Relaxed structures: I4/mmm TaNi2(001) on F-43m BAs(100)

5 cells of TaNi2(001) on 4 of BAs(100), with [120] along [011]; the film is strained by −3.5% and −3.5% in the plane and +2.9% along its normal. The learned potential PET-MAD placed the film on the substrate, for up to three pairs of terminations. DFT then relaxed up to 6 Å on each side of the interface, with the rest of the substrate held and the rest of the film rigid, and the same atoms of each slab alone.

The interface (40 As, 40 B, 30 Ni and 15 Ta atoms), relaxed in r2SCAN+rVV10:
125
Lattice="6.7606 0 0 0 6.7606 0 0 0 50.4" pbc="T T F"
As 3.379 2.132 7.31
As 3.378 4.646 7.31
B 2.387 1.756 9.047
B 4.371 1.759 9.05
B 2.39 5.006 9.053
B 4.367 5.01 9.055
As 1.796 0.002 9.931
As 4.967 0.004 9.928
As 1.741 3.38 10.066
As 5.02 3.385 10.065
B 0 0.001 11.074
B 0 3.382 11.186
B 3.382 0.001 11.305
B 3.381 3.38 11.368
As 0.001 1.676 12.37
As 0.001 5.089 12.37
As 3.381 1.679 12.476
As 3.381 5.082 12.476
B 1.69 1.69 13.614
B 5.07 1.69 13.614
B 1.69 5.07 13.614
B 5.07 5.07 13.614
As 1.69 0 14.809
As 5.07 0 14.809
As 1.69 3.38 14.809
As 5.07 3.38 14.809
B 0 0 16.004
B 3.38 0 16.004
B 0 3.38 16.004
B 3.38 3.38 16.004
As 0 1.69 17.199
As 3.38 1.69 17.199
As 0 5.07 17.199
As 3.38 5.07 17.199
B 1.69 1.69 18.395
B 5.07 1.69 18.395
B 1.69 5.07 18.395
B 5.07 5.07 18.395
As 1.69 0 19.59
As 5.07 0 19.59
As 1.69 3.38 19.59
As 5.07 3.38 19.59
B 0 0 20.785
B 3.38 0 20.785
B 0 3.38 20.785
B 3.38 3.38 20.785
As 0 1.69 21.98
As 3.38 1.69 21.98
As 0 5.07 21.98
As 3.38 5.07 21.98
B 1.69 1.69 23.175
B 5.07 1.69 23.175
B 1.69 5.07 23.175
B 5.07 5.07 23.175
As 1.69 0 24.37
As 5.07 0 24.37
As 1.69 3.38 24.37
As 5.07 3.38 24.37
B 0 0 25.565
B 3.38 0 25.565
B 0 3.38 25.565
B 3.38 3.38 25.565
As 0.012 1.688 26.74
As 3.372 1.69 26.771
As 0.003 5.072 26.762
As 3.372 5.069 26.771
B 5.101 1.705 27.912
B 5.074 5.041 27.946
B 1.665 1.675 27.975
B 1.679 5.08 27.976
As 5.111 0.023 29.077
As 1.661 0.003 29.228
As 1.637 3.374 29.158
As 5.103 3.355 29.157
B 3.357 3.329 30.239
B 3.419 6.758 30.291
B 0.014 3.459 30.464
B 0.009 6.55 30.466
As 3.621 5.027 31.396
Ni 5.116 0.469 31.452
Ni 5.998 4.959 31.507
As 3.266 1.81 31.655
Ni 1.459 4.228 31.948
Ni 6.328 2.647 32.265
Ni 0.618 0.141 32.373
Ta 4.147 3.562 33.644
Ta 1.571 2.173 33.693
Ta 2.842 6.189 33.671
Ta 5.436 0.834 33.848
Ta 0.057 4.855 33.837
Ni 0.808 0.158 35.071
Ni 3.456 1.486 35.139
Ni 6.203 2.828 35.08
Ni 2.127 4.231 35.113
Ni 4.806 5.552 35.137
Ni 5.531 0.816 36.439
Ni 1.44 2.187 36.411
Ni 4.175 3.506 36.38
Ni 0.1 4.88 36.437
Ni 2.799 6.233 36.403
Ta 0.781 0.145 37.783
Ta 3.486 1.497 37.783
Ta 6.19 2.849 37.783
Ta 2.133 4.201 37.783
Ta 4.838 5.553 37.783
Ni 5.512 0.821 39.127
Ni 1.456 2.173 39.127
Ni 4.16 3.526 39.127
Ni 0.104 4.878 39.127
Ni 2.808 6.23 39.127
Ni 0.778 0.145 40.414
Ni 3.482 1.497 40.414
Ni 6.186 2.85 40.414
Ni 2.13 4.202 40.414
Ni 4.834 5.554 40.414
Ta 5.507 0.817 41.836
Ta 1.451 2.17 41.836
Ta 4.155 3.522 41.836
Ta 0.099 4.874 41.836
Ta 2.803 6.226 41.836
Ni 0.774 0.143 43.161
Ni 3.479 1.495 43.161
Ni 6.183 2.847 43.161
Ni 2.126 4.199 43.161
Ni 4.831 5.551 43.161

The strained slab of I4/mmm TaNi2(001) alone (30 Ni and 15 Ta atoms), relaxed in r2SCAN+rVV10:
45
Lattice="6.7606 0 0 0 6.7606 0 0 0 24" pbc="T T F"
Ni 0.791 0.1 6.624
Ni 3.495 1.452 6.624
Ni 6.199 2.804 6.624
Ni 2.143 4.156 6.624
Ni 4.847 5.508 6.624
Ta 5.523 0.776 7.96
Ta 1.467 2.128 7.96
Ta 4.171 3.48 7.96
Ta 0.115 4.832 7.96
Ta 2.819 6.184 7.96
Ni 0.791 0.1 9.338
Ni 3.495 1.452 9.338
Ni 6.199 2.804 9.338
Ni 2.143 4.156 9.338
Ni 4.847 5.508 9.338
Ni 5.523 0.776 10.622
Ni 1.467 2.128 10.622
Ni 4.171 3.48 10.622
Ni 0.115 4.832 10.622
Ni 2.819 6.184 10.622
Ta 0.791 0.1 12.002
Ta 3.495 1.452 12.002
Ta 6.199 2.804 12.002
Ta 2.143 4.156 12.002
Ta 4.847 5.508 12.002
Ni 5.522 0.776 13.346
Ni 1.465 2.128 13.346
Ni 4.17 3.48 13.346
Ni 0.113 4.832 13.346
Ni 2.817 6.184 13.346
Ni 0.788 0.1 14.633
Ni 3.492 1.452 14.633
Ni 6.196 2.804 14.633
Ni 2.14 4.156 14.633
Ni 4.844 5.508 14.633
Ta 5.517 0.772 16.055
Ta 1.46 2.124 16.055
Ta 4.165 3.476 16.055
Ta 0.108 4.828 16.055
Ta 2.813 6.181 16.055
Ni 0.784 0.097 17.38
Ni 3.488 1.449 17.38
Ni 6.192 2.801 17.38
Ni 2.136 4.154 17.38
Ni 4.84 5.506 17.38

The interface (40 As, 40 B, 30 Ni and 15 Ta atoms), relaxed in r2SCAN+rVV10:
125
Lattice="6.7606 0 0 0 6.7606 0 0 0 50.4" pbc="T T F"
B 3.373 3.38 7.569
B 3.384 0 7.798
As 0.004 2.063 8.468
As 0.002 4.701 8.47
As 3.384 1.738 8.651
As 3.382 5.024 8.65
B 1.58 1.749 9.803
B 5.19 1.747 9.806
B 1.578 5.013 9.805
B 5.188 5.011 9.807
As 1.65 0.001 10.936
As 5.112 0 10.937
As 1.713 3.381 11.044
As 5.05 3.379 11.045
B 3.38 0 12.128
B 0 0 12.175
B 0.001 3.38 12.2
B 3.381 3.38 12.222
As 0 1.69 13.372
As 3.38 1.69 13.372
As 0 5.07 13.372
As 3.38 5.07 13.372
B 1.69 1.69 14.567
B 5.07 1.69 14.567
B 1.69 5.07 14.567
B 5.07 5.07 14.567
As 1.69 0 15.762
As 5.07 0 15.762
As 1.69 3.38 15.762
As 5.07 3.38 15.762
B 0 0 16.957
B 3.38 0 16.957
B 0 3.38 16.957
B 3.38 3.38 16.957
As 0 1.69 18.152
As 3.38 1.69 18.152
As 0 5.07 18.152
As 3.38 5.07 18.152
B 1.69 1.69 19.347
B 5.07 1.69 19.347
B 1.69 5.07 19.347
B 5.07 5.07 19.347
As 1.69 0 20.542
As 5.07 0 20.542
As 1.69 3.38 20.542
As 5.07 3.38 20.542
B 0 0 21.737
B 3.38 0 21.737
B 0 3.38 21.737
B 3.38 3.38 21.737
As 0 1.69 22.932
As 3.38 1.69 22.932
As 0 5.07 22.932
As 3.38 5.07 22.932
B 1.69 1.69 24.128
B 5.07 1.69 24.128
B 1.69 5.07 24.128
B 5.07 5.07 24.128
As 1.69 0 25.323
As 5.07 0 25.323
As 1.69 3.38 25.323
As 5.07 3.38 25.323
B 0 3.384 26.504
B 3.38 3.376 26.504
B 0.002 6.759 26.521
B 3.375 6.755 26.53
As 0.012 1.706 27.691
As 3.388 1.704 27.705
As 3.356 5.042 27.722
As 6.752 5.055 27.719
B 1.694 1.709 28.888
B 5.097 1.74 28.886
B 5.049 5.061 28.895
B 1.66 5 28.957
As 5.062 0.035 30.015
As 1.711 6.751 29.998
As 1.626 3.308 30.238
As 5.078 3.409 30.153
B 3.378 0.104 31.287
B 3.384 3.401 31.326
Ni 4.384 1.746 31.945
Ni 6.653 3.239 31.871
Ni 1.343 0.446 32.181
Ni 2.865 5.169 32.163
Ni 5.46 6.248 32.2
Ta 2.149 2.761 33.222
Ta 4.698 4.042 33.384
Ta 0.699 5.245 33.501
Ta 6.261 1.428 33.59
Ta 3.463 0.188 33.685
Ni 5.489 6.077 34.837
Ni 1.385 0.586 34.867
Ni 4.184 2.159 34.913
Ni 0.012 3.399 34.918
Ni 2.766 4.787 34.868
Ni 2.072 2.68 36.097
Ni 3.458 0.043 36.214
Ni 6.142 1.337 36.188
Ni 4.798 4.128 36.184
Ni 0.737 5.41 36.182
Ta 1.414 0.693 37.542
Ta 4.119 2.045 37.542
Ta 0.062 3.397 37.542
Ta 2.766 4.75 37.542
Ta 5.471 6.102 37.542
Ni 3.441 0.018 38.886
Ni 6.145 1.37 38.886
Ni 2.089 2.722 38.886
Ni 4.793 4.074 38.886
Ni 0.737 5.426 38.886
Ni 1.411 0.694 40.174
Ni 4.115 2.046 40.174
Ni 0.059 3.398 40.174
Ni 2.763 4.75 40.174
Ni 5.467 6.102 40.174
Ta 3.436 0.014 41.595
Ta 6.14 1.366 41.595
Ta 2.084 2.718 41.595
Ta 4.788 4.07 41.595
Ta 0.732 5.422 41.595
Ni 1.407 0.691 42.921
Ni 4.112 2.043 42.921
Ni 0.055 3.395 42.921
Ni 2.759 4.747 42.921
Ni 5.464 6.099 42.921
